Relaxed structures from a DFT study of interstitial H in amorphous In-Ga-Zn oxide (In:Ga:Zn = 5:1:3)

They can include metastable forms and reference structures, such as a clean host or a free molecule. Learned potentials proposed many of the starting structures, and made any amorphous part.

A periodic cell (Ga8HIn40O96Zn24, charge -1), relaxed in HSE06:
169
Lattice="12.8931 0 0 0 12.8931 0 0 0 12.8931" pbc="T T T"
O 7.631 3.085 0.204
O 4.185 10.024 0.155
O 7.269 10.825 0.157
Zn 9.263 1.932 0.414
O 5.845 7.895 0.373
O 12.041 8.261 0.378
H 12.112 12.606 0.506
In 1.53 4.754 0.667
In 6.235 1.64 1.006
O 4.285 2.626 0.954
O 12.415 2.829 1.018
O 3.369 5.834 0.961
O 8.95 8.348 1.004
In 3.826 7.878 1.17
Zn 0.565 7.647 1.411
O 8.251 0.648 1.487
Zn 0.835 11.803 1.478
O 9.594 5.55 1.617
O 12.772 5.708 1.622
In 10.824 9.643 1.599
O 6.2 5.414 1.703
Zn 7.144 8.837 1.701
Zn 4.475 11.215 1.682
O 5.497 12.821 1.903
In 7.976 4.225 1.976
Zn 2.847 1.868 2.076
O 9.678 2.868 2.147
In 7.527 11.674 2.111
In 4.409 4.385 2.199
O 1.294 0.698 2.311
In 11.246 4.308 2.277
Ga 12.566 1.61 2.412
O 2.325 3.745 2.366
Ga 9.355 7.145 2.391
O 2.035 8.045 2.498
O 12.559 10.623 2.519
O 2.669 11.169 2.524
O 6.01 10.2 2.564
O 9.297 10.628 2.748
O 11.228 0.463 2.906
O 6.455 2.855 2.875
O 4.668 7.879 3.109
O 10.725 8.04 3.235
O 7.867 7.793 3.312
In 9.235 1.145 3.418
In 6.209 6.539 3.586
In 1.437 9.794 3.625
O 12.499 2.976 3.678
O 3.772 1.408 3.765
Zn 1.197 4.143 3.84
Zn 5.545 0.419 3.974
O 7.742 5.091 3.983
O 7.421 12.823 4.012
In 2.664 12.523 4.14
O 4.472 5.329 4.155
O 10.938 5.275 4.152
In 2.918 7.04 4.243
Zn 9.31 9.299 4.273
In 11.621 11.887 4.347
In 5.157 9.652 4.402
O 1.16 5.875 4.623
In 12.132 6.857 4.551
O 0.346 8.547 4.788
In 7.033 3.239 4.879
O 3.137 9.134 4.922
O 0.921 11.506 4.894
O 4.539 11.653 4.903
O 9.052 2.592 5.005
O 7.272 9.947 5.211
O 9.767 12.852 5.211
O 10.745 10.236 5.284
Zn 10.332 4.042 5.451
Zn 0.041 2.386 5.595
O 1.74 3.275 5.564
Zn 8.359 5.944 5.589
O 5.933 7.57 5.634
In 3.619 2.323 5.695
O 12.246 0.606 5.85
O 5.741 1.863 5.816
In 8.054 11.799 5.761
O 2.781 0.448 6.124
O 8.819 7.73 6.18
O 6.816 4.711 6.431
O 3.117 6.701 6.378
In 12.26 9.366 6.392
Zn 2.002 5.021 6.548
In 5.017 5.848 6.502
Ga 7.235 8.614 6.48
In 10.281 1.315 6.702
O 11.717 7.313 6.695
O 11.508 3.099 6.757
Zn 2.867 8.646 6.811
O 3.917 3.978 6.932
O 9.509 5.063 6.92
In 0.902 12.545 6.883
In 4.16 11.87 7.076
O 6.387 12.115 7.097
O 4.27 9.763 7.649
O 12.415 11.036 7.645
O 1.111 8.714 7.676
O 8.976 11.504 7.695
In 6.468 1.274 7.796
O 8.527 1.946 7.772
In 9.917 7.128 7.904
In 8.018 4.187 8.128
O 2.253 11.584 8.14
Zn 11.882 4.275 8.206
O 0.874 5.151 8.173
O 7.115 9.138 8.209
O 1.104 1.281 8.288
O 4.552 0.602 8.487
In 0.049 7.059 8.468
Ga 4.634 3.973 8.644
O 5.176 5.73 8.605
O 10.955 0.82 8.733
In 10.65 11.012 8.793
In 7.248 11.169 8.828
O 6.243 3.139 8.951
O 10.704 8.884 8.967
Zn 2.846 1.264 9.085
O 11.214 5.852 9.092
O 8.335 6.274 9.07
In 1.025 10.233 9.161
Ga 12.564 1.482 9.326
Ga 4.412 9.635 9.447
O 7.205 0.282 9.642
O 3.261 3.269 9.643
Zn 7.2 7.776 9.614
In 9.122 1.148 9.845
O 12.54 3.27 9.883
O 8.736 3.467 10.064
In 1.511 4.45 10.168
O 2.623 6.288 10.207
O 0.352 8.198 10.248
O 5.548 10.967 10.205
Zn 4.528 6.342 10.309
O 5.233 8.192 10.327
O 2.779 9.841 10.341
Zn 5.289 0.239 10.445
O 12.269 10.839 10.385
O 9.611 11.9 10.481
In 9.675 5.351 10.651
O 3.301 0.791 11
O 7.864 9.002 11.049
O 12.848 0.862 11.078
In 11.431 8.916 11.149
In 6.931 3.619 11.181
Ga 1.552 7.266 11.292
O 5.134 4.729 11.477
O 10.367 7.166 11.482
Zn 1.665 0.147 11.586
O 10.228 1.407 11.733
O 5.777 1.787 11.668
In 3.881 2.794 11.738
O 7.778 5.766 11.757
Zn 8.738 10.666 11.832
In 11.359 12.253 11.795
In 11.922 2.763 11.908
O 0.596 5.794 11.858
In 5.991 9.582 11.932
O 1.875 3.391 12.015
O 10.855 4.484 12.14
Zn 8.597 7.541 12.207
Ga 2.587 10.052 12.155
O 10.539 10.379 12.512
O 1.532 11.444 12.586
Zn 6.104 6.01 12.745
Zn 11.656 6.215 12.717
O 2.147 8.304 12.672

A periodic cell (Ga8HIn40O96Zn24, charge -1), relaxed in r2SCAN:
169
Lattice="12.8931 0 0 0 12.8931 0 0 0 12.8931" pbc="T T T"
O 7.274 10.859 0.143
O 7.638 3.1 0.164
O 4.183 10.037 0.151
Zn 9.273 1.955 0.395
O 5.861 7.919 0.354
O 12.035 8.286 0.452
H 12.199 12.646 0.518
In 1.538 4.761 0.665
O 4.263 2.612 0.917
In 6.229 1.636 0.971
O 12.438 2.856 1.029
O 3.385 5.835 0.962
O 8.956 8.399 0.988
In 3.833 7.89 1.164
Zn 0.583 7.657 1.439
O 8.245 0.669 1.46
O 9.607 5.593 1.549
Zn 0.824 11.816 1.477
O 12.776 5.742 1.618
O 6.205 5.455 1.667
Zn 7.141 8.855 1.687
In 10.801 9.699 1.679
Zn 4.451 11.222 1.69
In 7.977 4.263 1.92
O 5.481 12.824 1.902
Zn 2.842 1.872 2.046
O 9.667 2.891 2.121
In 7.505 11.693 2.116
In 4.447 4.356 2.204
O 1.302 0.711 2.327
In 11.245 4.33 2.254
Ga 12.569 1.626 2.426
O 2.336 3.747 2.367
Ga 9.363 7.168 2.368
O 2.034 8.069 2.523
O 5.994 10.201 2.548
O 2.642 11.169 2.501
O 12.545 10.663 2.554
O 6.388 2.908 2.826
O 9.265 10.665 2.81
O 11.23 0.468 2.887
O 4.667 7.887 3.105
O 10.715 8.072 3.235
O 7.869 7.813 3.292
In 9.244 1.155 3.4
In 6.216 6.551 3.576
O 3.783 1.448 3.744
O 12.487 2.999 3.689
In 1.416 9.808 3.68
Zn 1.195 4.154 3.827
O 7.758 5.089 3.933
Zn 5.534 0.439 3.977
O 7.408 12.861 4.01
O 10.896 5.315 4.11
In 2.655 12.562 4.107
O 4.493 5.322 4.17
In 2.936 7.037 4.237
Zn 9.266 9.278 4.315
In 5.151 9.66 4.407
In 11.62 11.882 4.363
In 12.15 6.878 4.524
O 1.168 5.89 4.597
In 7.031 3.246 4.842
O 0.273 8.622 4.864
O 3.127 9.143 4.934
O 0.935 11.559 4.894
O 4.538 11.675 4.877
O 9.065 2.613 4.99
O 7.261 9.951 5.198
O 9.772 12.865 5.187
O 10.675 10.254 5.32
Zn 10.369 4.054 5.413
Zn 8.395 5.933 5.52
Zn 0.062 2.398 5.61
O 1.739 3.307 5.559
O 5.915 7.592 5.619
In 3.624 2.354 5.688
In 8.074 11.796 5.745
O 12.236 0.635 5.836
O 5.748 1.866 5.797
O 2.8 0.468 6.119
O 8.822 7.737 6.086
O 6.829 4.731 6.395
O 3.104 6.708 6.386
In 5.018 5.855 6.497
Ga 7.234 8.609 6.465
In 12.085 9.31 6.526
Zn 1.983 5.046 6.55
O 11.759 7.131 6.639
In 10.281 1.334 6.684
O 11.515 3.123 6.746
Zn 2.823 8.646 6.807
O 3.914 3.998 6.942
O 9.516 5.063 6.883
In 0.918 12.574 6.872
In 4.175 11.885 7.064
O 6.394 12.105 7.091
O 4.243 9.768 7.628
O 1.099 8.729 7.697
O 12.463 11.107 7.653
O 8.99 11.56 7.698
In 6.481 1.276 7.779
O 8.533 1.971 7.761
In 9.928 7.086 7.809
In 8.018 4.203 8.107
O 1.1 1.37 8.23
Zn 11.874 4.303 8.183
O 0.869 5.162 8.177
O 7.137 9.133 8.195
O 2.282 11.7 8.239
O 4.567 0.626 8.482
In 0.02 7.083 8.488
O 10.887 8.922 8.496
O 5.207 5.736 8.61
O 10.96 0.807 8.724
Ga 4.629 3.98 8.653
In 10.682 11.07 8.782
In 7.273 11.168 8.84
O 6.25 3.148 8.95
O 8.345 6.296 9.035
Zn 2.818 1.181 9.056
O 11.201 5.855 9.104
In 1.033 10.265 9.156
Ga 12.567 1.505 9.297
Ga 4.408 9.637 9.427
O 7.21 0.295 9.644
O 3.259 3.259 9.643
Zn 7.205 7.77 9.608
In 9.129 1.178 9.839
O 12.514 3.289 9.867
O 8.757 3.485 10.056
In 1.509 4.454 10.143
O 2.651 6.295 10.198
O 5.535 10.983 10.186
Zn 4.556 6.353 10.313
O 0.354 8.225 10.284
O 5.256 8.201 10.309
O 2.781 9.81 10.341
Zn 5.289 0.233 10.425
O 12.238 10.824 10.409
O 9.618 11.916 10.489
In 9.686 5.39 10.643
O 3.298 0.76 10.98
O 12.867 0.86 11.045
O 7.892 9.058 11.002
In 6.921 3.613 11.14
Ga 1.578 7.267 11.285
O 10.407 7.263 11.437
In 11.561 8.989 11.355
O 5.141 4.743 11.47
Zn 1.666 0.118 11.565
O 5.77 1.778 11.644
O 10.261 1.435 11.735
In 3.853 2.775 11.713
O 7.8 5.84 11.732
O 0.592 5.807 11.85
Zn 8.752 10.708 11.838
In 11.36 12.317 11.82
In 11.977 2.804 11.904
In 5.998 9.611 11.914
O 1.82 3.369 12.001
O 10.86 4.517 12.151
Zn 8.622 7.603 12.181
Ga 2.585 10.05 12.154
O 10.545 10.466 12.594
O 1.484 11.418 12.567
Zn 6.108 6.04 12.709
Zn 11.655 6.237 12.721
O 2.127 8.305 12.691

A periodic cell (Ga8HIn40O96Zn24, charge -1), relaxed in HSE06:
169
Lattice="12.8931 0 0 0 12.8931 0 0 0 12.8931" pbc="T T T"
O 4.187 10.05 0.141
O 7.631 3.105 0.182
O 7.282 10.824 0.165
Zn 9.255 1.943 0.407
O 5.85 7.924 0.361
O 12.051 8.29 0.472
H 12.13 12.665 0.502
In 1.544 4.769 0.647
O 4.287 2.639 0.936
In 6.234 1.652 1
O 12.388 2.838 0.991
O 3.364 5.866 0.963
O 8.977 8.385 0.99
In 3.832 7.909 1.166
O 8.243 0.66 1.478
Zn 0.588 7.625 1.454
Zn 0.858 11.798 1.498
O 9.596 5.567 1.588
O 12.774 5.716 1.587
O 6.204 5.431 1.674
Zn 7.158 8.872 1.682
In 10.808 9.698 1.689
Zn 4.459 11.23 1.685
O 5.488 12.837 1.905
In 7.978 4.241 1.956
Zn 2.848 1.884 2.06
O 9.671 2.879 2.132
In 7.505 11.695 2.123
In 4.415 4.401 2.176
O 1.296 0.718 2.276
O 2.331 3.76 2.345
In 11.245 4.316 2.257
Ga 12.559 1.613 2.386
Ga 9.361 7.162 2.366
O 2.036 8.09 2.524
O 2.656 11.171 2.531
O 5.993 10.215 2.556
O 12.548 10.663 2.557
O 9.248 10.638 2.792
O 11.228 0.471 2.913
O 6.445 2.873 2.852
O 4.668 7.899 3.103
O 10.711 8.059 3.24
O 7.858 7.799 3.273
In 9.24 1.154 3.413
O 12.513 2.985 3.649
In 6.206 6.553 3.559
In 1.409 9.81 3.692
O 3.767 1.435 3.757
Zn 1.202 4.162 3.82
Zn 5.543 0.439 3.989
O 7.73 5.091 3.952
O 7.421 12.844 4.018
O 4.478 5.339 4.135
O 10.953 5.291 4.108
In 2.669 12.551 4.13
In 2.942 7.05 4.231
Zn 9.285 9.275 4.307
In 5.145 9.675 4.396
In 11.628 11.902 4.382
In 12.158 6.876 4.533
O 1.178 5.909 4.566
In 7.032 3.24 4.858
O 0.258 8.63 4.862
O 3.133 9.143 4.934
O 0.937 11.573 4.886
O 4.534 11.673 4.899
O 9.056 2.613 4.987
O 7.237 9.961 5.211
O 9.767 12.878 5.215
O 10.691 10.269 5.306
Zn 10.344 4.071 5.414
Zn 8.323 5.948 5.549
Zn 0.039 2.408 5.572
O 1.734 3.312 5.556
O 5.937 7.557 5.622
In 3.611 2.347 5.687
O 5.737 1.87 5.802
In 8.076 11.794 5.755
O 12.243 0.636 5.852
O 2.797 0.471 6.129
O 8.811 7.746 6.088
O 6.804 4.708 6.409
O 3.112 6.705 6.369
In 5.012 5.851 6.493
Ga 7.225 8.615 6.464
In 12.075 9.308 6.521
Zn 1.988 5.047 6.554
O 11.761 7.122 6.628
In 10.284 1.351 6.691
O 11.509 3.134 6.735
Zn 2.824 8.647 6.812
O 3.912 3.99 6.93
O 9.476 5.063 6.873
In 0.913 12.568 6.878
In 4.163 11.879 7.074
O 6.393 12.12 7.088
O 4.249 9.767 7.642
O 1.086 8.712 7.696
O 12.443 11.101 7.657
O 8.978 11.527 7.709
In 6.472 1.274 7.781
O 8.523 1.964 7.761
In 9.927 7.069 7.781
In 8.007 4.194 8.11
Zn 11.908 4.291 8.191
O 0.88 5.18 8.195
O 7.123 9.143 8.189
O 2.267 11.632 8.173
O 1.11 1.32 8.269
O 10.884 8.905 8.44
O 4.565 0.607 8.492
In 12.889 7.085 8.487
Ga 4.636 3.976 8.637
O 5.195 5.729 8.595
O 10.952 0.855 8.724
In 10.666 11.018 8.781
In 7.247 11.171 8.82
O 6.244 3.136 8.94
O 8.35 6.31 9.02
Zn 2.843 1.239 9.079
O 11.19 5.848 9.077
In 1.023 10.25 9.138
Ga 12.57 1.5 9.31
Ga 4.406 9.64 9.439
O 7.217 0.286 9.638
O 3.273 3.27 9.642
Zn 7.217 7.791 9.603
In 9.125 1.16 9.824
O 12.546 3.285 9.879
O 8.732 3.505 10.048
In 1.528 4.462 10.157
O 2.665 6.288 10.217
O 5.544 10.977 10.194
Zn 4.568 6.349 10.304
O 0.354 8.21 10.281
O 5.253 8.207 10.317
O 2.772 9.835 10.335
Zn 5.293 0.24 10.434
O 12.24 10.794 10.404
O 9.642 11.9 10.483
In 9.672 5.417 10.617
O 3.293 0.788 11.001
O 7.891 9.061 11.009
O 12.845 0.862 11.056
In 6.931 3.606 11.155
Ga 1.591 7.273 11.281
O 10.437 7.275 11.42
In 11.602 8.988 11.4
O 5.173 4.743 11.472
Zn 1.656 0.151 11.594
O 10.217 1.435 11.717
O 5.778 1.783 11.658
In 3.883 2.791 11.724
O 7.817 5.868 11.72
O 0.609 5.812 11.843
In 11.354 12.302 11.804
In 11.902 2.799 11.882
In 6.003 9.603 11.918
Zn 8.763 10.691 11.85
O 1.883 3.404 12.003
O 10.842 4.532 12.101
Ga 2.588 10.064 12.147
Zn 8.657 7.618 12.173
O 10.556 10.452 12.6
O 1.5 11.434 12.577
Zn 6.152 6.046 12.723
Zn 11.67 6.221 12.692
O 2.144 8.318 12.677
